Relaxed structures from a DFT study of these cases:
- (2,4-dimethylpentadienyl)(ethylcyclopentadienyl)ruthenium adsorbed on a full inhibitor layer of butylphosphonic acid (bound by BuPO3H2 + OH* → PC4H10O3* + H2O; 0.7 per nm²) on methylated amorphous SiO2 (a model of SiOCH), with 2.8 Si-CH3 and 1.4 OH per nm²
- the reaction [C4H9O3P]H* + Ru(EtCp)(dmpd) → [C4H9O3P]Ru(EtCp)* + Hdmpd (Ru(EtCp)(dmpd) = (2,4-dimethylpentadienyl)(ethylcyclopentadienyl)ruthenium) at a full inhibitor layer of butylphosphonic acid (bound by BuPO3H2 + OH* → PC4H10O3* + H2O; 0.7 per nm²) on methylated amorphous SiO2 (a model of SiOCH), with 2.8 Si-CH3 and 1.4 OH per nm²
- the reaction O-H* + Ru(EtCp)(dmpd) → O-Ru(EtCp)* + Hdmpd (Ru(EtCp)(dmpd) = (2,4-dimethylpentadienyl)(ethylcyclopentadienyl)ruthenium) at a full inhibitor layer of butylphosphonic acid (bound by BuPO3H2 + OH* → PC4H10O3* + H2O; 0.7 per nm²) on methylated amorphous SiO2 (a model of SiOCH), with 2.8 Si-CH3 and 1.4 OH per nm²

They can include metastable forms and reference structures, such as a clean host or a free molecule. Learned potentials proposed many of the starting structures, and made any amorphous part.

A slab (C22H49O58PRuSi29), relaxed in r2SCAN+rVV10 with the first 34 atoms held:
160
Lattice="12.0481 0 0 -0.1842 12.0409 0 0 0 30" pbc="T T F"
H 6.495 8.504 6
H 1.397 2.37 6.221
H 5.891 4.253 6.189
H 11.44 11.547 6.236
O 0.269 11.591 6.618
O 0.771 2.226 6.933
O 8.161 3.645 7.092
H 10.633 4.226 7.212
Si 6.606 3.958 7.436
Si 6.571 8.685 7.449
Si 0.771 0.764 7.654
O 7.192 10.182 7.744
H 2.94 4.14 7.884
Si 9.444 3.98 8.027
O 5.941 2.668 8.148
O 7.549 7.546 8.092
O 5.076 8.57 8.086
O 2.237 0.405 8.21
O 6.488 5.182 8.481
O 9.145 0.083 8.704
O 11.695 0.874 8.784
O 9.067 5.368 8.81
O 3.884 10.753 8.875
O 9.703 2.679 8.951
Si 7.654 6.183 8.968
Si 7.948 10.878 9.001
Si 3.326 0.06 9.346
Si 10.2 1.178 9.301
Si 4.285 9.267 9.312
O 8.806 9.659 9.647
O 2.968 8.441 9.835
O 6.863 11.426 10.101
O 5.329 9.28 10.562
O 2.308 11.819 10.685
Si 3.013 4.296 9.331
O 2.997 5.889 9.474
O 4.47 1.166 9.663
Si 5.365 2.516 9.668
O 4.385 3.749 9.989
O 1.807 3.579 10.148
O 7.308 6.462 10.517
Si 2.846 7.025 10.584
O 6.535 2.626 10.805
O 10.328 1.09 10.904
Si 9.206 9.479 11.212
O 1.405 6.804 11.295
O 11.726 3.267 11.538
O 10.686 10.023 11.484
O 4.139 7.028 11.577
Si 1.298 3.315 11.665
O 9.022 7.966 11.718
Si 7.095 11.468 11.714
Si 10.465 2.342 11.92
O 9.036 3.159 11.868
Si 4.976 8.395 11.917
Si 7.573 2.414 12.034
Si 7.68 7.087 11.954
Si 2.007 0.286 12.135
O 7.937 0.85 12.061
O 8.18 10.353 12.093
O 1.953 1.923 12.227
O 0.326 11.808 12.367
O 6.415 7.963 12.516
O 1.689 4.582 12.629
O 5.867 11.274 12.744
Si 1.155 6.133 12.758
Si 11.427 10.586 12.804
O 3.992 9.238 12.876
O 8.003 5.956 13.034
O 2.759 11.611 13.247
O 0.228 9.33 13.341
O 10.762 1.829 13.413
O 11.696 6.108 13.358
O 7.053 2.764 13.53
H 9.21 3.892 13.714
O 1.923 7.178 13.751
O 10.373 11.253 13.863
Si 3.361 10.267 13.957
Si 1.12 8.471 14.398
Si 5.963 11.26 14.411
Si 10.286 0.701 14.464
O 9.146 4.25 14.61
Si 8.498 5.754 14.578
H 2.94 4.137 14.683
H 8.273 10.371 14.666
O 8.758 1.023 14.823
H 7.04 9.126 14.78
O 6.217 0.742 14.93
H 3.642 1.711 14.881
Si 7.363 1.885 14.908
Si 11.3 6.445 14.944
O 2.256 9.513 14.874
O 4.527 10.733 14.947
O 9.712 6.779 14.959
H 4.639 3.952 15.082
C 7.281 10.155 15.053
H 1.277 2.391 15.358
O 0.069 7.792 15.419
H 1.754 12.035 15.428
C 3.626 3.784 15.456
H 6.246 5.422 15.467
H 11.338 4.115 15.733
C 7.103 6.041 15.729
H 6.792 7.085 15.65
O 11.179 0.922 15.807
C 3.387 2.313 15.758
H 0.848 4.918 15.976
C 11.812 5.049 16.031
H 4.262 6.567 15.953
C 1.942 2.027 16.149
H 7.315 10.223 16.143
H 3.485 4.406 16.344
C 1.706 0.532 16.351
C 7.249 2.778 16.503
H 4.057 1.972 16.556
H 6.358 3.402 16.56
H 8.123 3.388 16.712
C 3.899 7.289 16.667
O 11.619 10.643 16.707
P 0.043 0.041 16.764
H 7.354 5.858 16.774
H 5.591 8.741 16.823
H 2.364 0.114 17.119
H 1.672 2.579 17.056
H 11.555 5.247 17.075
C 4.61 8.426 17.137
H 1.868 6.506 17.162
H 7.16 2.015 17.281
C 2.629 7.256 17.309
H 5.151 4.531 18.061
C 3.763 9.099 18.079
O 11.829 0.706 18.194
C 2.53 8.383 18.184
H 0.742 9.483 18.335
H 2.942 3.897 18.513
H 0.032 7.129 18.565
H 4.003 10.014 18.602
H 11.324 0.109 18.756
Ru 4.25 7.118 18.848
C 5.235 5.189 18.923
C 1.332 8.811 18.969
H 6.242 5.25 19.312
C 0.442 7.663 19.424
C 2.978 4.195 19.562
H 2.004 4.601 19.84
C 4.095 5.179 19.785
H 1.67 9.395 19.831
H 1.003 6.948 20.032
H 11.647 8.032 20.01
H 3.149 3.287 20.15
H 6.669 6.824 20.16
C 5.885 7.568 20.181
H 6.264 8.588 20.19
C 3.915 6.176 20.79
C 4.688 7.367 20.938
H 2.973 6.146 21.331
H 4.389 9.444 21.387
C 4.124 8.467 21.796
H 3.037 8.408 21.876
H 4.544 8.413 22.805

A slab (C22H49O58PRuSi29), relaxed in r2SCAN+rVV10 with the first 34 atoms held:
160
Lattice="12.0481 0 0 -0.1842 12.0409 0 0 0 30" pbc="T T F"
H 6.495 8.504 6
H 1.397 2.37 6.221
H 5.891 4.253 6.189
H 11.44 11.547 6.236
O 0.269 11.591 6.618
O 0.771 2.226 6.933
O 8.161 3.645 7.092
H 10.633 4.226 7.212
Si 6.606 3.958 7.436
Si 6.571 8.685 7.449
Si 0.771 0.764 7.654
O 7.192 10.182 7.744
H 2.94 4.14 7.884
Si 9.444 3.98 8.027
O 5.941 2.668 8.148
O 7.549 7.546 8.092
O 5.076 8.57 8.086
O 2.237 0.405 8.21
O 6.488 5.182 8.481
O 9.145 0.083 8.704
O 11.695 0.874 8.784
O 9.067 5.368 8.81
O 3.884 10.753 8.875
O 9.703 2.679 8.951
Si 7.654 6.183 8.968
Si 7.948 10.878 9.001
Si 3.326 0.06 9.346
Si 10.2 1.178 9.301
Si 4.285 9.267 9.312
O 8.806 9.659 9.647
O 2.968 8.441 9.835
O 6.863 11.426 10.101
O 5.329 9.28 10.562
O 2.308 11.819 10.685
Si 3.017 4.297 9.331
O 3.012 5.891 9.469
O 4.472 1.164 9.661
Si 5.364 2.514 9.665
O 4.387 3.747 9.99
O 1.809 3.588 10.152
O 7.304 6.461 10.516
Si 2.85 7.023 10.58
O 6.542 2.625 10.794
O 10.325 1.092 10.906
Si 9.203 9.477 11.213
O 1.406 6.792 11.282
O 11.73 3.267 11.535
O 10.685 10.01 11.491
O 4.137 7.031 11.581
Si 1.303 3.312 11.668
O 9.017 7.964 11.719
Si 7.095 11.471 11.713
Si 10.467 2.347 11.917
O 9.038 3.162 11.866
Si 4.974 8.398 11.917
Si 7.574 2.42 12.026
Si 7.675 7.086 11.952
Si 1.994 0.28 12.137
O 7.935 0.854 12.065
O 8.175 10.353 12.094
O 1.954 1.918 12.221
O 0.301 11.822 12.344
O 6.413 7.962 12.518
O 1.685 4.575 12.641
Si 1.146 6.123 12.744
O 5.86 11.277 12.735
Si 11.42 10.598 12.805
O 3.998 9.253 12.868
O 8.002 5.954 13.031
O 11.676 6.116 13.321
O 2.713 11.589 13.264
O 10.761 1.843 13.418
O 0.239 9.357 13.352
O 7.044 2.786 13.513
H 9.205 3.887 13.737
O 1.899 7.167 13.745
O 10.332 11.258 13.841
Si 3.348 10.26 13.962
Si 10.256 0.71 14.445
Si 1.111 8.473 14.396
Si 5.946 11.275 14.398
O 9.132 4.254 14.628
Si 8.485 5.758 14.577
H 7.043 9.148 14.748
H 8.26 10.415 14.717
O 8.738 1.056 14.819
O 6.196 0.761 14.901
Si 7.335 1.91 14.893
Si 11.296 6.418 14.916
O 2.316 9.424 14.885
O 4.518 10.741 14.945
O 9.71 6.775 14.96
C 7.259 10.171 15.061
H 11.601 4.048 15.446
O 0.058 7.773 15.41
H 6.2 5.5 15.454
C 7.091 6.067 15.727
H 6.83 7.127 15.689
O 11.151 0.849 15.81
C 11.807 4.987 15.959
H 2.887 6.585 16.051
H 0.824 5.046 16.198
H 7.236 10.213 16.154
O 0.282 10.743 16.17
H 4.029 1.623 16.434
C 7.179 2.804 16.485
H 6.266 3.401 16.527
H 5.142 8.697 16.458
H 8.032 3.439 16.703
H 1.485 1.868 16.815
H 7.34 5.831 16.763
P 11.464 11.75 16.798
H 3.173 4.04 16.911
H 11.27 4.977 16.909
C 3.524 6.258 16.86
H 2.43 11.668 17.024
H 3.617 9.045 17.203
H 10.073 10.178 17.166
H 7.1 2.038 17.262
C 3.658 4.912 17.322
H 4.932 0.475 17.4
C 4.081 1.156 17.421
C 4.582 8.568 17.391
O 10.101 11.123 17.365
C 4.382 7.105 17.621
C 2.791 0.424 17.751
C 1.592 1.367 17.784
H 0.455 7.08 17.787
C 0.279 0.661 18.149
H 1.397 9.199 18.14
H 4.288 1.939 18.155
H 5.374 10.355 18.314
H 11.555 1.376 18.446
C 4.602 4.935 18.404
H 1.772 2.163 18.514
C 5.314 9.285 18.516
C 5.041 6.28 18.581
H 6.334 8.91 18.632
C 0.775 6.669 18.739
H 2.697 11.976 18.729
H 4.933 4.081 18.976
Ru 2.851 6.1 18.961
H 0.246 12.016 18.988
H 0.105 5.918 19.136
C 1.473 9.064 19.221
H 5.754 6.616 19.318
H 4.799 9.147 19.47
C 1.43 7.608 19.593
H 2.379 9.559 19.575
H 0.613 9.579 19.667
H 0.855 4.645 20.208
C 1.924 4.733 20.346
H 2.412 3.776 20.519
C 2.168 7.179 20.735
C 2.497 5.829 21.064
H 2.73 7.948 21.258
H 4.174 4.719 21.81
C 3.582 5.595 22.08
H 4.251 6.452 22.171
H 3.143 5.4 23.064

A slab (C22H49O58PRuSi29), relaxed in r2SCAN+rVV10 with the first 34 atoms held:
160
Lattice="12.0481 0 0 -0.1842 12.0409 0 0 0 30" pbc="T T F"
H 6.495 8.504 6
H 1.397 2.37 6.221
H 5.891 4.253 6.189
H 11.44 11.547 6.236
O 0.269 11.591 6.618
O 0.771 2.226 6.933
O 8.161 3.645 7.092
H 10.633 4.226 7.212
Si 6.606 3.958 7.436
Si 6.571 8.685 7.449
Si 0.771 0.764 7.654
O 7.192 10.182 7.744
H 2.94 4.14 7.884
Si 9.444 3.98 8.027
O 5.941 2.668 8.148
O 7.549 7.546 8.092
O 5.076 8.57 8.086
O 2.237 0.405 8.21
O 6.488 5.182 8.481
O 9.145 0.083 8.704
O 11.695 0.874 8.784
O 9.067 5.368 8.81
O 3.884 10.753 8.875
O 9.703 2.679 8.951
Si 7.654 6.183 8.968
Si 7.948 10.878 9.001
Si 3.326 0.06 9.346
Si 10.2 1.178 9.301
Si 4.285 9.267 9.312
O 8.806 9.659 9.647
O 2.968 8.441 9.835
O 6.863 11.426 10.101
O 5.329 9.28 10.562
O 2.308 11.819 10.685
Si 3.009 4.298 9.332
O 2.979 5.89 9.491
O 4.472 1.167 9.662
Si 5.363 2.519 9.668
O 4.382 3.752 9.987
O 1.801 3.575 10.141
O 7.295 6.472 10.507
Si 2.833 7.031 10.596
O 6.533 2.638 10.81
O 10.315 1.076 10.904
Si 9.203 9.486 11.218
O 1.391 6.81 11.315
O 11.725 3.239 11.529
O 10.677 10.028 11.514
O 4.128 7.035 11.589
Si 1.294 3.299 11.655
O 9.017 7.968 11.716
Si 7.09 11.474 11.714
Si 10.463 2.323 11.922
O 9.046 3.157 11.865
Si 7.673 7.089 11.942
Si 4.976 8.398 11.918
Si 7.58 2.423 12.031
Si 2.006 0.289 12.135
O 7.931 0.857 12.057
O 8.171 10.357 12.098
O 1.976 1.928 12.224
O 0.303 11.857 12.314
O 6.415 7.962 12.518
O 1.651 4.57 12.627
O 5.863 11.289 12.749
Si 1.12 6.113 12.765
Si 11.462 10.616 12.802
O 4.013 9.254 12.879
O 7.992 5.93 12.994
O 2.755 11.59 13.225
O 0.347 9.38 13.255
O 10.755 1.82 13.423
O 11.664 6.109 13.385
O 7.083 2.777 13.536
H 9.279 3.915 13.745
O 1.897 7.127 13.778
O 10.415 11.242 13.905
Si 3.355 10.274 13.959
H 3.173 3.572 14.15
Si 1.142 8.481 14.346
H 4.749 2.858 14.428
Si 5.949 11.275 14.412
Si 10.281 0.695 14.479
Si 8.476 5.776 14.542
O 9.202 4.309 14.624
H 8.249 10.348 14.688
O 8.741 0.993 14.806
H 6.987 9.13 14.836
O 6.201 0.758 14.934
Si 7.367 1.881 14.905
C 3.859 3.235 14.926
Si 11.229 6.548 14.936
O 9.637 6.876 14.898
O 2.344 9.402 14.877
O 4.517 10.745 14.96
C 7.251 10.162 15.077
H 3.071 1.249 15.239
O -0.005 7.925 15.344
H 6.219 5.359 15.363
H 1.204 2.876 15.465
H 4.14 4.116 15.511
O 0.967 11.644 15.489
H 6.692 7.035 15.595
C 7.046 6.004 15.663
C 3.205 2.175 15.801
H 3.211 6.494 15.846
O 11.069 0.946 15.892
H 11.437 4.28 15.9
C 11.674 5.296 16.208
H 7.274 10.263 16.165
C 1.857 2.661 16.319
P 0.348 0.319 16.491
C 7.272 2.778 16.501
H 0.686 5.38 16.455
H 4.441 8.829 16.455
H 3.858 1.925 16.647
H 6.36 3.37 16.576
H 8.132 3.417 16.681
H 7.277 5.808 16.711
C 3.779 6.701 16.741
H 1.995 3.62 16.83
H 11.116 5.512 17.123
C 4.455 7.929 17.053
H 1.651 9.539 17.131
C 1.156 1.704 17.288
H 7.235 2.012 17.281
H 7.746 8.416 17.561
O 11.647 11.458 17.672
C 4.069 5.788 17.8
H 0.115 10.64 17.786
H 0.389 2.218 17.877
H 3.7 4.775 17.88
H 1.876 1.284 17.998
H 0.444 8.5 18.017
C 1.428 8.949 18.018
H 3.142 10.967 18.235
C 5.159 7.769 18.285
H 5.833 9.764 18.537
Ru 2.948 7.519 18.581
C 7.548 8.447 18.634
C 4.911 6.439 18.743
H 0.27 6.914 18.885
C 6.077 8.767 18.916
H 7.816 7.472 19.048
H 8.205 9.196 19.079
C 2.083 9.381 19.215
C 2.817 10.695 19.242
H 1.18 5.417 19.338
C 1.178 6.505 19.306
H 2.153 11.488 19.602
H 5.292 6.007 19.658
H 3.691 10.667 19.896
H 5.911 8.791 19.997
C 1.85 7.139 20.395
C 2.181 8.528 20.355
H 2.611 5.314 21.224
H 2.785 8.9 21.179
C 2.366 6.326 21.551
H 3.254 6.769 22.004
H 1.596 6.239 22.325

A slab (C8H29O58PSi29), relaxed in r2SCAN+rVV10 with the first 34 atoms held:
125
Lattice="12.0481 0 0 -0.1842 12.0409 0 0 0 25" pbc="T T F"
H 6.495 8.504 6
H 1.397 2.37 6.221
H 5.891 4.253 6.189
H 11.44 11.547 6.235
O 0.269 11.591 6.618
O 0.771 2.226 6.933
O 8.161 3.645 7.092
H 10.633 4.226 7.212
Si 6.606 3.958 7.436
Si 6.571 8.685 7.449
Si 0.771 0.764 7.654
O 7.192 10.182 7.744
H 2.94 4.14 7.884
Si 9.444 3.98 8.027
O 5.941 2.668 8.148
O 7.549 7.546 8.092
O 5.076 8.57 8.086
O 2.237 0.405 8.21
O 6.488 5.182 8.481
O 9.145 0.083 8.704
O 11.695 0.874 8.784
O 9.067 5.368 8.81
O 3.884 10.753 8.875
O 9.703 2.679 8.951
Si 7.654 6.183 8.968
Si 7.948 10.878 9.001
Si 3.326 0.06 9.347
Si 10.2 1.178 9.301
Si 4.285 9.267 9.312
O 8.806 9.659 9.647
O 2.968 8.441 9.835
O 6.863 11.426 10.101
O 5.329 9.28 10.562
O 2.308 11.819 10.685
Si 3.006 4.295 9.335
O 2.986 5.889 9.478
O 4.475 1.166 9.661
Si 5.364 2.518 9.667
O 4.38 3.749 9.988
O 1.801 3.585 10.162
O 7.307 6.463 10.515
Si 2.845 7.026 10.588
O 6.541 2.645 10.801
O 10.311 1.079 10.907
Si 9.213 9.486 11.212
O 1.407 6.801 11.312
O 10.695 10.013 11.482
O 11.73 3.228 11.562
O 4.14 7.028 11.577
Si 1.302 3.294 11.678
O 9.023 7.971 11.718
Si 7.091 11.468 11.714
Si 10.467 2.309 11.945
O 9.048 3.148 11.896
Si 7.68 7.094 11.946
Si 4.977 8.396 11.917
Si 7.572 2.424 12.033
Si 2.012 0.282 12.141
O 7.916 0.857 12.061
O 8.187 10.363 12.092
O 1.986 1.922 12.237
O 0.306 11.845 12.287
O 6.419 7.964 12.515
O 1.652 4.566 12.654
O 5.867 11.267 12.748
Si 1.131 6.113 12.762
Si 11.467 10.607 12.776
O 4.005 9.232 12.884
O 8.006 5.959 13.023
O 0.337 9.359 13.242
O 2.781 11.577 13.207
O 10.757 1.788 13.444
O 11.666 6.15 13.366
O 7.049 2.786 13.528
H 9.228 3.91 13.745
O 1.904 7.125 13.781
O 10.365 11.208 13.844
Si 3.362 10.265 13.964
Si 1.157 8.483 14.33
Si 5.945 11.269 14.413
Si 10.238 0.647 14.461
O 9.188 4.305 14.627
Si 8.489 5.784 14.568
H 8.254 10.359 14.681
O 8.706 0.991 14.778
H 2.766 3.613 14.825
H 6.996 9.14 14.801
O 6.165 0.762 14.917
Si 7.332 1.88 14.89
Si 11.267 6.549 14.933
O 2.338 9.409 14.888
H 4.423 3.062 15.006
O 9.673 6.853 14.956
O 4.525 10.724 14.963
C 7.259 10.165 15.071
O 0.863 11.656 15.132
H 6.227 5.407 15.415
O 0.014 7.948 15.362
H 2.871 1.189 15.48
C 3.495 3.245 15.551
C 7.072 6.033 15.708
H 6.747 7.075 15.657
O 10.992 0.761 15.919
H 11.348 4.288 15.877
H 0.848 5.138 16.074
C 11.809 5.247 16.111
C 2.991 1.977 16.226
H 0.951 2.657 16.235
H 7.28 10.235 16.161
H 3.674 4.045 16.277
P 0.063 11.979 16.322
C 7.257 2.766 16.493
H 6.346 3.356 16.586
H 11.607 9.892 16.602
H 8.12 3.403 16.665
H 7.328 5.816 16.745
H 3.732 1.61 16.945
C 1.662 2.213 16.939
H 11.541 5.523 17.134
O 11.577 10.711 17.122
H 7.23 1.994 17.267
C 1.041 0.95 17.557
H 1.8 2.956 17.732
H 1.803 0.331 18.04
H 0.29 1.195 18.313

A slab (C8H29O58PSi29), relaxed in r2SCAN+rVV10 with the first 34 atoms held:
125
Lattice="12.0481 0 0 -0.1842 12.0409 0 0 0 25" pbc="T T F"
H 6.495 8.504 6
H 1.397 2.37 6.221
H 5.891 4.253 6.189
H 11.44 11.547 6.236
O 0.269 11.591 6.618
O 0.771 2.226 6.933
O 8.161 3.645 7.092
H 10.633 4.226 7.212
Si 6.606 3.958 7.436
Si 6.571 8.685 7.449
Si 0.771 0.764 7.654
O 7.192 10.182 7.744
H 2.94 4.14 7.884
Si 9.444 3.98 8.027
O 5.941 2.668 8.148
O 7.549 7.546 8.092
O 5.076 8.57 8.086
O 2.237 0.405 8.21
O 6.488 5.182 8.481
O 9.145 0.083 8.704
O 11.695 0.874 8.784
O 9.067 5.368 8.81
O 3.884 10.753 8.875
O 9.703 2.679 8.951
Si 7.654 6.183 8.968
Si 7.948 10.878 9.001
Si 3.326 0.06 9.347
Si 10.2 1.178 9.301
Si 4.285 9.267 9.312
O 8.806 9.659 9.647
O 2.968 8.441 9.835
O 6.863 11.426 10.101
O 5.329 9.28 10.562
O 2.308 11.819 10.685
Si 3.014 4.299 9.332
O 3.001 5.892 9.473
O 4.47 1.166 9.662
Si 5.362 2.516 9.665
O 4.386 3.75 9.989
O 1.809 3.587 10.154
O 7.308 6.461 10.516
Si 2.844 7.025 10.585
O 6.54 2.627 10.794
O 10.325 1.094 10.906
Si 9.208 9.481 11.212
O 1.403 6.796 11.296
O 11.729 3.27 11.535
O 10.69 10.015 11.486
O 4.136 7.03 11.581
Si 1.303 3.314 11.67
O 9.021 7.969 11.719
Si 7.096 11.47 11.712
Si 10.467 2.35 11.916
O 9.036 3.163 11.87
Si 4.973 8.397 11.915
Si 7.572 2.419 12.025
Si 7.678 7.09 11.95
Si 2.003 0.282 12.14
O 7.933 0.854 12.064
O 8.181 10.356 12.093
O 1.955 1.92 12.222
O 0.312 11.821 12.354
O 6.413 7.961 12.517
O 1.684 4.576 12.644
O 5.864 11.272 12.736
Si 1.145 6.124 12.759
Si 11.428 10.595 12.803
O 3.996 9.253 12.863
O 8.012 5.961 13.032
O 0.24 9.349 13.346
O 2.733 11.598 13.264
O 10.763 1.845 13.417
O 11.678 6.102 13.352
O 7.041 2.782 13.514
H 9.2 3.885 13.741
O 1.896 7.167 13.759
O 10.334 11.257 13.836
Si 3.355 10.261 13.962
Si 10.258 0.709 14.437
Si 1.115 8.48 14.405
Si 5.953 11.262 14.4
O 9.135 4.258 14.631
Si 8.489 5.762 14.577
H 7.067 9.143 14.711
H 8.273 10.423 14.732
O 8.738 1.052 14.809
O 6.197 0.749 14.905
Si 7.334 1.898 14.888
Si 11.299 6.439 14.939
O 2.315 9.437 14.882
O 4.531 10.719 14.949
O 9.707 6.777 14.983
C 7.27 10.159 15.054
H 6.209 5.464 15.413
O 0.052 7.798 15.419
H 6.786 7.112 15.649
H 11.442 4.098 15.69
C 7.073 6.059 15.708
O 11.144 0.846 15.809
C 11.829 5.056 16.034
H 0.873 5.01 16.058
H 7.225 10.173 16.146
O 0.269 10.734 16.142
H 3.864 1.812 16.425
C 7.187 2.79 16.483
H 6.268 3.375 16.53
H 8.036 3.434 16.691
H 7.313 5.838 16.749
P 11.435 11.719 16.778
H 1.338 1.953 16.925
H 2.37 11.779 16.942
H 10.014 10.15 17.029
H 11.485 5.222 17.058
H 4.845 0.655 17.304
H 7.124 2.025 17.261
O 10.062 11.076 17.301
C 3.97 1.3 17.384
C 2.723 0.494 17.712
C 1.486 1.377 17.846
C 0.209 0.592 18.174
H 4.17 2.055 18.15
H 11.453 1.255 18.505
H 1.651 2.112 18.64
H 2.685 11.988 18.651
H 0.206 11.912 18.977

A slab (C22H49O58PRuSi29), relaxed in r2SCAN+rVV10 with the first 34 atoms held:
160
Lattice="12.0481 0 0 -0.1842 12.0409 0 0 0 30" pbc="T T F"
H 6.495 8.504 6
H 1.397 2.37 6.221
H 5.891 4.253 6.189
H 11.44 11.547 6.235
O 0.269 11.591 6.618
O 0.771 2.226 6.933
O 8.161 3.645 7.092
H 10.633 4.226 7.212
Si 6.606 3.958 7.436
Si 6.571 8.685 7.449
Si 0.771 0.764 7.654
O 7.192 10.182 7.744
H 2.94 4.14 7.884
Si 9.444 3.98 8.027
O 5.941 2.668 8.148
O 7.549 7.546 8.092
O 5.076 8.57 8.086
O 2.237 0.405 8.21
O 6.488 5.182 8.481
O 9.145 0.083 8.704
O 11.695 0.874 8.784
O 9.067 5.368 8.81
O 3.884 10.753 8.875
O 9.703 2.679 8.951
Si 7.654 6.183 8.968
Si 7.948 10.878 9.001
Si 3.326 0.06 9.346
Si 10.2 1.178 9.301
Si 4.285 9.267 9.312
O 8.806 9.659 9.647
O 2.968 8.441 9.835
O 6.863 11.426 10.101
O 5.329 9.28 10.562
O 2.308 11.819 10.685
Si 3.024 4.292 9.317
O 3.088 5.89 9.421
O 4.482 1.152 9.658
Si 5.363 2.509 9.66
O 4.371 3.725 10
O 1.787 3.608 10.109
Si 2.885 7.006 10.535
O 7.337 6.372 10.556
O 6.547 2.645 10.767
O 10.362 1.108 10.905
O 1.424 6.747 11.188
Si 9.19 9.465 11.204
O 10.674 9.995 11.479
Si 1.339 3.302 11.64
O 11.766 3.28 11.584
O 4.142 7.029 11.574
O 9.019 7.938 11.641
O 9.063 3.199 11.732
Si 7.103 11.489 11.73
Si 10.468 2.384 11.908
Si 4.998 8.383 11.916
O 7.946 0.882 12.016
Si 7.626 2.462 11.956
Si 7.714 7.036 11.987
Si 1.976 0.285 12.123
O 8.172 10.349 12.095
O 1.99 1.911 12.162
O 0.29 11.804 12.306
O 6.431 7.933 12.5
O 1.822 4.557 12.582
Si 1.228 6.077 12.648
Si 11.407 10.594 12.779
O 5.925 11.313 12.843
O 4.055 9.213 12.94
O 11.773 6.005 13.241
O 8.092 6.084 13.232
O 2.709 11.533 13.183
O 10.674 1.863 13.422
O 7.131 2.851 13.449
O 0.187 9.333 13.369
O 1.954 7.181 13.619
O 10.366 11.253 13.85
H 10.065 8.358 13.941
Si 3.323 10.26 13.935
H 5.204 5.569 14.14
H 8.452 9.025 14.085
Si 1.089 8.383 14.318
Si 10.21 0.693 14.423
Si 5.856 11.424 14.506
C 9.167 8.362 14.558
O 8.655 0.934 14.737
Si 8.594 6.616 14.741
Si 7.366 1.96 14.808
O 6.089 0.956 14.92
Si 11.556 6.072 14.884
O 2.214 9.451 14.86
O 1.362 1.14 15.001
O 4.401 10.849 14.964
C 4.7 5.715 15.085
O 9.994 5.82 15.145
H 4.432 7.945 15.177
O 0.093 7.585 15.332
H 0.217 3.788 15.399
H 8.06 10.611 15.388
H 9.439 8.777 15.53
H 6.791 9.372 15.486
C 7.003 10.441 15.549
H 1.566 4.911 15.59
C 4.351 6.988 15.667
C 0.493 4.784 15.755
O 11.007 0.849 15.857
H 4.589 3.655 15.881
O 7.57 6.331 15.903
C 4.407 4.711 16.017
H 1.203 10.745 15.965
P 0.519 0.688 16.118
H 8.507 3.608 16.168
C 7.593 3.017 16.272
H 6.784 3.727 16.435
O 0.492 11.181 16.468
H 6.76 10.755 16.571
H 0.314 4.836 16.832
Ru 5.833 6.22 16.925
H 3.758 9.513 16.895
H 3.226 0.298 17.01
H 2.498 2.658 17.047
C 3.757 6.746 16.962
H 7.687 2.379 17.152
C 3.872 5.336 17.194
H 1.926 7.691 17.267
H 4.98 2.015 17.48
H 9.399 6.132 17.52
H 0.108 2.438 17.637
C 0.762 1.563 17.668
C 2.911 7.696 17.752
H 7.734 7.778 17.817
C 2.217 1.997 17.872
C 3.395 9.14 17.851
C 3.216 0.848 17.957
H 3.522 4.818 18.076
C 6.726 7.714 18.198
H 2.575 9.787 18.168
H 5.333 0.503 18.306
C 4.627 1.335 18.258
H 6.208 8.661 18.296
H 0.413 0.921 18.482
H 9.425 3.309 18.51
C 9.375 6.034 18.612
H 4.204 9.252 18.572
H 2.893 0.14 18.728
H 2.742 7.281 18.749
H 2.272 2.591 18.791
H 10.352 5.671 18.939
C 8.305 5.073 18.997
C 6.275 6.636 18.995
H 9.212 7.029 19.024
C 6.982 5.365 19.115
H 4.667 1.867 19.213
C 8.789 3.693 19.312
H 7.974 2.991 19.483
H 6.349 4.552 19.469
H 4.594 7.705 19.834
C 5.202 6.828 20.035
H 4.551 5.955 20.114
H 9.415 3.726 20.211
H 5.676 6.969 21.013
